Relaxed structures from a DFT study of the reaction MoO2Cl2* → MoOCl2* + O* on Mo(110) precovered with 7.1 CH3 per nm²

They can include metastable forms and reference structures, such as a clean host or a free molecule. Learned potentials proposed many of the starting structures, and made any amorphous part.

A slab (C8H24Mo64), relaxed in rev-vdW-DF2 with the first 32 atoms held:
96
Lattice="10.9074 0 0 -3.6358 10.2836 0 0 0 25" pbc="T T F"
Mo 0 0 6
Mo 2.727 0 6
Mo 5.454 0 6
Mo 8.181 0 6
Mo -0.909 2.571 6
Mo 1.818 2.571 6
Mo 4.545 2.571 6
Mo 7.272 2.571 6
Mo -1.818 5.142 6
Mo 0.909 5.142 6
Mo 3.636 5.142 6
Mo 6.363 5.142 6
Mo -2.727 7.713 6
Mo 0 7.713 6
Mo 2.727 7.713 6
Mo 5.454 7.713 6
Mo 0.909 1.285 8.226
Mo 3.636 1.285 8.226
Mo 6.363 1.285 8.226
Mo 9.089 1.285 8.226
Mo 0 3.856 8.226
Mo 2.727 3.856 8.226
Mo 5.454 3.856 8.226
Mo 8.181 3.856 8.226
Mo -0.909 6.427 8.226
Mo 1.818 6.427 8.226
Mo 4.545 6.427 8.226
Mo 7.272 6.427 8.226
Mo -1.818 8.998 8.226
Mo 0.909 8.998 8.226
Mo 3.636 8.998 8.226
Mo 6.363 8.998 8.226
Mo 7.27 2.586 10.444
Mo 3.645 5.145 10.449
Mo 6.37 5.121 10.444
Mo 2.717 0.009 10.461
Mo 5.484 -0.001 10.452
Mo 10.895 0.016 10.456
Mo 1.814 2.579 10.458
Mo 4.534 2.566 10.453
Mo 9.994 2.566 10.457
Mo 0.888 5.136 10.465
Mo -1.805 5.15 10.471
Mo 0.005 7.725 10.456
Mo 2.728 7.699 10.46
Mo 5.447 7.718 10.479
Mo 8.175 7.714 10.494
Mo 4.558 10.267 10.484
Mo 6.313 1.204 12.601
Mo 3.631 1.29 12.604
Mo 9.088 1.329 12.559
Mo 2.726 3.814 12.611
Mo -0.031 3.925 12.621
Mo 5.484 3.871 12.629
Mo 1.872 6.434 12.603
Mo 4.544 6.395 12.583
Mo 7.279 6.489 12.614
Mo -1.791 9.021 12.592
Mo 0.83 8.978 12.606
Mo 0.899 1.284 12.671
Mo 8.103 3.819 12.658
Mo 3.597 9.008 12.743
Mo -0.85 6.387 12.754
Mo 6.396 8.964 12.784
C 10.124 0.606 14.418
C 2.659 2.224 14.432
C 3.374 7.027 14.412
C -0.624 8.404 14.446
C 6.895 3.923 14.604
C 3.046 10.272 14.633
H 6.347 1.069 14.713
H 2.752 3.322 14.713
H -0.135 3.983 14.732
C -0.414 5.082 14.652
H 2.383 6.608 14.749
H 7.382 6.679 14.72
C 6.918 7.708 14.663
H 9.32 1.294 14.794
H 5.797 3.689 14.765
H 0.392 8.765 14.766
H 0.143 0.941 14.927
H 1.731 1.895 14.938
H 4.132 6.343 14.87
H -0.743 7.417 14.933
H 3.472 7.996 14.934
H 6.259 9.9 14.87
H 3.503 1.735 14.973
H -1.332 9.097 14.954
H 7.405 3.084 15.114
H 7.063 4.837 15.192
H -1.361 5.138 15.216
H 0.379 5.58 15.235
H 5.988 7.628 15.248
H 7.641 8.3 15.244
H 2.256 9.742 15.19
H 3.969 10.243 15.236
